Relaxed structures from a DFT study of the aqueous equilibrium [Ce(HO2)(H2O)7]³⁺ ⇌ [Ce(O2)(H2O)6]²⁺ + H2O + H⁺; ligand, in any protonation state: peroxide

They can include metastable forms and fragments. Learned potentials proposed many of the starting structures.

A dissolved species with 12 outer waters (1 Ce, 36 H and 20 O atoms, charge +2, singlet), relaxed in B3LYP-D4 in a continuum of water:
57
pbc="F F F"
Ce -0.508 1.237 1.453
O -0.502 2.404 3.248
O -1.2 3.112 2.222
O -2.209 -0.247 2.576
O -0.01 2.562 -0.614
O 0.766 -0.306 2.947
O -2.524 1.126 -0.051
O 1.923 1.925 1.215
O 0.261 -0.53 -0.213
H 1.726 -0.387 2.741
H -1.781 -1.066 2.915
H 2.083 2.036 0.264
H -3.005 0.265 -0.002
H -0.504 2.309 -1.417
H 0.085 -0.274 -1.134
H -2.287 1.25 -0.998
H 2.57 1.239 1.528
H 0.389 -1.217 2.975
H -0.004 3.554 -0.534
H 1.181 -0.895 -0.21
H -2.882 -0.589 1.944
O 1.194 0.676 -3.342
H 0.291 1.008 -3.145
H 1.751 1.05 -2.642
O -1.858 -1.371 -2.781
H -2.187 -1.657 -1.914
H -0.929 -1.702 -2.819
O 0.827 -2.041 -3.017
H 1.256 -2.244 -2.171
H 1.044 -1.087 -3.17
O -1.311 -2.787 0.241
H -0.739 -2.016 0.026
H -1.119 -3.458 -0.457
O -1.5 1.282 -2.646
H -2.02 1.735 -3.327
H -1.686 0.306 -2.752
O -3.576 -1.323 0.446
H -2.869 -2.003 0.299
H -4.431 -1.752 0.294
O -0.769 -4.509 -1.854
H -0.295 -3.945 -2.488
H -0.161 -5.245 -1.677
O 1.878 4.64 1.969
H 2.766 5.023 1.912
H 2.001 3.68 1.8
O 2.756 -1.637 -0.223
H 3.288 -1.457 -1.015
H 2.743 -2.605 -0.141
O 3.332 -0.205 2.029
H 3.322 -0.794 1.238
H 4.205 -0.283 2.44
O 0.175 5.194 -0.119
H 0.633 5.709 -0.799
H 0.825 5.101 0.621
O -0.732 -2.569 2.896
H -0.917 -2.869 1.972
H -0.757 -3.354 3.463

A dissolved species with 12 outer waters (1 Ce, 36 H and 20 O atoms, charge +2, singlet), relaxed in B3LYP-D4 in a continuum of water:
57
pbc="F F F"
Ce -0.43 1.013 1.072
O -0.12 1.996 2.947
O -0.838 2.871 2.079
O -1.348 -1.243 1.595
O -1.065 2.67 -0.748
O 1.319 -0.346 2.285
O -2.923 0.954 0.994
O 1.711 2.02 0.215
O 0.305 -0.422 -0.912
H 2.23 -0.071 2.021
H -0.686 -1.976 1.565
H 1.743 1.904 -0.764
H -3.288 0.172 0.515
H -1.05 2.391 -1.694
H -0.417 -0.88 -1.406
H -3.339 1.766 0.612
H 2.511 1.539 0.558
H 1.264 -1.307 2.075
H -0.458 3.451 -0.684
H 0.751 0.165 -1.57
H -2.102 -1.501 1.008
O -3.405 -1.46 -0.141
H -2.947 -1.569 -1.003
H -4.169 -2.085 -0.127
O 0.753 -2.954 1.622
H 1.055 -3.292 0.766
H 0.819 -3.71 2.259
O 1.547 1.43 -2.471
H 2.25 1.21 -3.1
H 0.77 1.727 -2.996
O 2.921 -1.561 -0.718
H 1.966 -1.337 -0.724
H 2.971 -2.446 -0.328
O -0.942 2.04 -3.43
H -1.186 2.774 -4.016
H -1.44 1.273 -3.757
O 0.889 -4.97 3.447
H 1.799 -5.209 3.686
H 0.493 -5.8 3.139
O 0.777 4.623 -0.266
H 1.238 5.009 -1.026
H 1.355 3.892 0.036
O -1.738 -1.578 -2.349
H -1.538 -2.452 -2.721
H -1.961 -1.025 -3.116
O -5.561 -3.161 0.01
H -5.315 -4.098 0.078
H -6.156 -3.122 -0.756
O -3.652 3.345 -0.093
H -2.739 3.269 -0.455
H -4.237 3.328 -0.866
O 3.642 0.39 1.088
H 4.593 0.517 1.314
H 3.577 -0.335 0.421
O 6.264 0.818 1.798
H 6.785 0.004 1.886
H 6.752 1.349 1.149
